Relaxed structures: R-3m B13C2(0001) on P42/mnm TaO2(100)

1 cell of B13C2(0001) on 2 of TaO2(100), with [2-1-10] along [001]; the film is strained by +1.2% and +1.1% in the plane and −0.3% along its normal. The learned potential PET-MAD placed the film on the substrate, for up to three pairs of terminations. DFT then relaxed up to 6 Å on each side of the interface, with the rest of the substrate held and the rest of the film rigid, and the same atoms of each slab alone.

The interface (39 B, 6 C, 20 O and 10 Ta atoms), relaxed in r2SCAN+rVV10:
75
Lattice="-5.7068 0 0 -2.8534 -4.948 0 0 0 38.4" pbc="T T F"
O -7.13 -4.563 7.279
O -4.277 -4.563 7.279
Ta -5.702 -0.053 8.515
Ta -2.848 -0.053 8.515
O -4.277 -1.332 9.208
O -1.424 -1.332 9.208
O -5.711 -3.665 9.866
O -2.858 -3.665 9.866
Ta -7.134 -2.494 10.892
Ta -4.281 -2.494 10.892
O -5.711 -1.332 11.861
O -2.858 -1.332 11.861
O -7.136 -3.845 12.313
O -4.283 -3.845 12.313
Ta -2.853 0 13.358
Ta 0 0 13.358
O -4.279 -1.161 14.335
O -1.43 -1.152 14.351
O -5.705 -3.568 14.844
O -2.856 -3.617 14.909
Ta -4.268 -2.451 15.826
Ta -1.437 -2.464 15.827
O -5.708 -1.339 16.641
O -2.851 -1.488 16.774
O -7.043 -3.811 17.416
O -4.366 -3.821 17.377
Ta -2.861 -4.831 18.262
Ta -5.682 -4.623 18.749
O -4.328 -1.098 18.989
O -1.363 -1.133 18.99
B -2.877 -3.347 20.021
B -3.754 -1.801 20.127
B -1.973 -1.81 20.127
C -5.724 -3.966 20.688
B -7.097 -3.194 21.074
B -4.353 -3.185 21.072
B -2.861 -0.619 21.168
B -2.872 -4.014 21.674
B -4.337 -1.489 21.745
B -1.394 -1.497 21.747
C -5.721 -0.669 21.982
B -3.795 -2.878 22.776
B -1.942 -2.886 22.776
B -2.864 -1.304 22.814
B -5.721 -0.676 23.435
B -6.638 -3.479 24.062
B -4.812 -3.476 24.06
B -2.865 -0.1 24.075
C -5.718 -0.708 24.868
B -7.184 -4.862 25.137
B -4.248 -4.852 25.135
B -5.725 -2.309 25.136
B -7.189 -3.165 25.738
B -4.251 -3.153 25.738
B -2.859 -0.756 25.738
C -2.862 -2.357 26.009
B -6.623 -4.522 26.802
B -4.82 -4.533 26.799
B -5.71 -2.967 26.802
B -2.951 -2.319 27.427
B -0.911 -0.191 28.032
B -5.752 -1.78 28.139
B -4.808 -0.14 28.141
C -2.965 -2.301 28.869
B -2.888 -3.892 29.108
B -1.55 -1.572 29.104
B -4.319 -1.517 29.252
B -4.43 -4.753 29.514
B -7.156 -4.705 29.889
B -5.835 -2.412 29.887
C -5.733 -3.998 30.234
B -5.108 -1.061 30.695
B -3.064 -4.549 30.758
B -1.071 -1.094 30.757
B -4.703 -4.599 31.215

The strained slab of R-3m B13C2(0001) alone (39 B and 6 C atoms), relaxed in r2SCAN+rVV10:
45
Lattice="-5.7068 0 0 -2.8534 -4.948 0 0 0 25.6" pbc="T T F"
B -2.87 -3.397 7.261
B -3.675 -2.002 7.263
B -2.064 -2.002 7.262
C -5.723 -4.118 8.03
B -7.074 -3.336 8.158
B -4.372 -3.335 8.16
B -2.869 -0.732 8.16
B -2.869 -4.196 8.796
B -4.365 -1.603 8.799
B -1.373 -1.604 8.797
C -5.723 -0.817 9.106
B -3.802 -3.007 9.854
B -1.934 -3.009 9.853
B -2.867 -1.389 9.854
B -5.723 -0.815 10.558
B -6.639 -3.59 11.172
B -4.807 -3.586 11.169
B -2.865 -0.227 11.168
C -5.719 -0.82 11.976
B -5.725 -2.421 12.244
B -4.331 -0.025 12.245
B -1.395 -0.015 12.243
B -7.19 -3.277 12.846
B -4.251 -3.264 12.847
B -2.859 -0.868 12.846
C -2.862 -2.469 13.117
B -6.623 -4.634 13.91
B -4.821 -4.645 13.907
B -5.71 -3.079 13.91
B -2.951 -2.431 14.535
B -0.912 -0.302 15.141
B -5.753 -1.891 15.247
B -4.808 -0.252 15.249
C -2.966 -2.413 15.977
B -2.888 -4.004 16.216
B -1.55 -1.683 16.212
B -4.319 -1.629 16.36
B -4.431 -4.864 16.622
B -7.156 -4.816 16.998
B -5.835 -2.523 16.995
C -5.734 -4.11 17.343
B -5.109 -1.172 17.803
B -3.065 -4.66 17.866
B -1.072 -1.205 17.865
B -4.703 -4.711 18.323

The interface (39 B, 6 C, 20 O and 10 Ta atoms), relaxed in r2SCAN+rVV10:
75
Lattice="-5.7068 0 0 -2.8534 -4.948 0 0 0 38.4" pbc="T T F"
O -7.13 -4.563 7.415
O -4.277 -4.563 7.415
Ta -5.702 -0.053 8.651
Ta -2.848 -0.053 8.651
O -4.277 -1.332 9.344
O -1.424 -1.332 9.344
O -5.711 -3.665 10.001
O -2.858 -3.665 10.001
Ta -7.134 -2.494 11.028
Ta -4.281 -2.494 11.028
O -5.711 -1.332 11.997
O -2.858 -1.332 11.997
O -7.136 -3.845 12.448
O -4.283 -3.845 12.448
Ta -2.853 0 13.493
Ta 0 0 13.493
O -4.287 -1.158 14.428
O -1.429 -1.082 14.528
O -5.821 -3.586 14.87
O -2.821 -3.545 14.912
Ta -4.376 -2.477 15.941
Ta -7.088 -2.491 15.998
O -2.906 -1.418 16.896
O -5.711 -1.348 17
O -4.287 -3.931 17.23
O -7.125 -3.89 17.45
Ta -2.877 -4.921 18.452
Ta -2.729 -0.04 18.454
O -1.438 -1.407 19.207
O -4.268 -1.228 19.306
B -4.197 -3.923 20.013
B -5.788 -3.547 20.379
B -6.639 -1.995 20.411
B -4.832 -1.917 20.447
C -2.969 -4.202 20.973
B -7.299 -3.368 21.366
B -5.805 -0.822 21.494
B -4.297 -3.314 21.576
B -5.843 -4.188 22.087
B -1.568 -1.676 22.052
B -4.339 -1.624 22.123
C -2.936 -0.835 22.352
B -6.781 -3.046 23.12
B -4.919 -3.037 23.182
B -5.82 -1.447 23.157
B -2.936 -0.853 23.814
B -7.777 -3.647 24.423
B -3.893 -3.65 24.441
B -5.835 -0.282 24.438
C -2.979 -0.876 25.237
B -2.985 -2.476 25.505
B -4.361 -0.071 25.504
B -1.591 -0.081 25.506
B -7.218 -3.32 26.108
B -4.45 -3.333 26.107
B -5.826 -0.924 26.107
C -5.829 -2.525 26.378
B -7.764 -4.705 27.183
B -3.894 -4.708 27.183
B -2.978 -3.115 27.184
B -5.83 -2.54 27.795
B -2.978 -1.945 28.488
B -3.902 -0.345 28.49
B -2.053 -0.345 28.488
C -5.832 -2.531 29.237
B -5.832 -4.101 29.544
B -4.472 -1.743 29.539
B -1.485 -1.743 29.539
B -2.977 -2.624 30.177
B -4.487 -0.008 30.176
B -1.466 -0.008 30.179
C -2.977 -4.179 30.294
B -5.83 -4.889 31.075
B -3.792 -1.352 31.07
B -2.163 -1.352 31.071

The strained slab of R-3m B13C2(0001) alone (39 B and 6 C atoms), relaxed in r2SCAN+rVV10:
45
Lattice="-5.7068 0 0 -2.8534 -4.948 0 0 0 25.6" pbc="T T F"
B -4.032 -3.599 7.258
B -5.704 -3.631 7.718
B -4.837 -2.13 7.719
B -6.502 -2.169 7.797
C -2.998 -4.195 8.22
B -7.307 -3.471 8.589
B -5.777 -0.82 8.589
B -4.332 -3.423 8.932
B -1.577 -1.716 9.243
B -5.858 -4.29 9.369
B -4.343 -1.667 9.369
C -2.932 -0.932 9.616
B -6.772 -3.094 10.353
B -5.834 -1.472 10.354
B -4.96 -3.061 10.451
B -2.94 -0.928 11.066
B -7.807 -3.668 11.674
B -3.919 -3.664 11.703
B -5.853 -0.286 11.673
C -3 -0.894 12.487
B -3.006 -2.495 12.755
B -4.382 -0.089 12.754
B -1.611 -0.1 12.756
B -4.471 -3.351 13.357
B -7.239 -3.339 13.357
B -5.847 -0.942 13.357
C -5.85 -2.543 13.628
B -7.785 -4.723 14.432
B -3.915 -4.726 14.432
B -2.999 -3.133 14.434
B -5.851 -2.558 15.044
B -2.999 -1.964 15.738
B -3.923 -0.363 15.74
B -2.074 -0.363 15.738
C -5.853 -2.549 16.486
B -5.853 -4.119 16.794
B -4.493 -1.761 16.789
B -1.506 -1.761 16.789
B -2.998 -2.643 17.426
B -4.508 -0.026 17.426
B -1.487 -0.026 17.428
C -2.997 -4.198 17.544
B -5.85 -4.907 18.325
B -3.813 -1.37 18.32
B -2.184 -1.37 18.32

The interface (39 B, 6 C, 20 O and 10 Ta atoms), relaxed in r2SCAN+rVV10:
75
Lattice="-5.7068 0 0 -2.8534 -4.948 0 0 0 38.4" pbc="T T F"
O -7.13 -4.563 7.421
O -4.277 -4.563 7.421
Ta -5.702 -0.053 8.657
Ta -2.848 -0.053 8.657
O -4.277 -1.332 9.35
O -1.424 -1.332 9.35
O -5.711 -3.665 10.008
O -2.858 -3.665 10.008
Ta -7.134 -2.494 11.034
Ta -4.281 -2.494 11.034
O -5.711 -1.332 12.003
O -2.858 -1.332 12.003
O -7.136 -3.845 12.454
O -4.283 -3.845 12.454
Ta -2.853 0 13.5
Ta 0 0 13.5
O -1.428 -1.144 14.45
O -4.28 -1.111 14.479
O -5.691 -3.537 14.911
O -2.875 -3.53 14.911
Ta -7.128 -2.51 15.984
Ta -4.291 -2.468 16.005
O -5.764 -1.365 16.832
O -2.802 -1.349 16.821
O -4.266 -3.927 17.29
O -7.157 -3.913 17.416
Ta -5.703 -4.919 18.483
Ta -2.956 -4.939 18.544
O -4.304 -1.412 18.833
O -1.443 -1.474 19.125
B -4.564 -3.889 20.018
B -4.157 -2.261 19.951
B -2.879 -3.507 20.272
B -1.698 -2.102 20.327
B -5.83 -4.643 21.149
B -7.624 -4.633 21.169
B -3.914 -1.228 21.29
C -1.105 -1.888 21.763
B -6.747 -3.433 22.222
B -5.443 -1.075 22.164
B -2.442 -1.071 22.249
B -5.29 -4.311 22.825
B -2.552 -4.31 22.828
B -3.941 -1.883 22.886
C -3.919 -3.502 23.115
B -6.782 -4.092 23.879
B -4.862 -0.741 23.894
B -3.022 -0.722 23.91
B -3.941 -3.498 24.553
B -6.812 -2.887 25.195
B -5.89 -1.335 25.193
B -1.989 -1.318 25.193
C -3.947 -3.496 25.989
B -5.329 -2.691 26.256
B -2.558 -2.702 26.259
B -1.1 -0.149 26.258
B -6.794 -3.544 26.859
B -5.332 -0.993 26.86
B -2.564 -1.005 26.859
C -3.945 -0.197 27.217
B -5.906 -2.362 27.899
B -1.981 -2.365 27.901
B -1.093 -0.816 27.902
B -3.95 -0.206 28.679
B -3.945 -4.513 29.123
B -4.828 -2.983 29.125
B -3.06 -2.983 29.123
C -3.943 -0.19 30.143
B -8.2 -4.329 30.173
B -5.394 -4.33 30.176
B -3.944 -1.813 30.173
B -5.507 -2.584 30.616
B -2.381 -2.585 30.615
B -1.089 -0.347 30.621
C -1.091 -1.838 30.922

The strained slab of R-3m B13C2(0001) alone (39 B and 6 C atoms), relaxed in r2SCAN+rVV10:
45
Lattice="-5.7068 0 0 -2.8534 -4.948 0 0 0 24" pbc="T T F"
B -5.13 -3.629 6.496
B -4.426 -2.274 6.688
B -3.546 -3.785 6.837
B -6.128 -2.527 7.24
B -6.075 -4.441 7.645
B -4.074 -0.994 7.622
B -7.935 -4.438 7.66
C -1.174 -1.72 8.281
B -2.567 -0.907 8.63
B -5.543 -0.888 8.734
B -6.938 -3.294 8.776
B -4.048 -1.706 9.313
B -5.46 -4.177 9.35
B -2.695 -4.139 9.356
C -4.085 -3.322 9.594
B -6.898 -3.96 10.427
B -4.97 -0.573 10.406
B -3.121 -0.595 10.378
B -4.057 -3.349 11.042
B -6.928 -2.739 11.683
B -6.006 -1.187 11.682
B -2.105 -1.169 11.682
C -4.062 -3.348 12.478
B -2.674 -2.554 12.748
B -5.445 -2.543 12.745
B -1.216 -0.001 12.746
B -6.91 -3.396 13.348
B -2.68 -0.857 13.348
B -5.448 -0.844 13.349
C -4.061 -0.049 13.706
B -6.022 -2.214 14.387
B -2.097 -2.217 14.39
B -1.209 -0.668 14.391
B -4.066 -0.058 15.168
B -4.061 -4.365 15.611
B -4.944 -2.835 15.614
B -3.176 -2.835 15.612
C -4.059 -0.042 16.632
B -5.51 -4.182 16.664
B -2.609 -4.181 16.662
B -4.06 -1.665 16.662
B -5.623 -2.436 17.105
B -2.497 -2.437 17.103
B -1.205 -0.199 17.11
C -1.207 -1.69 17.41
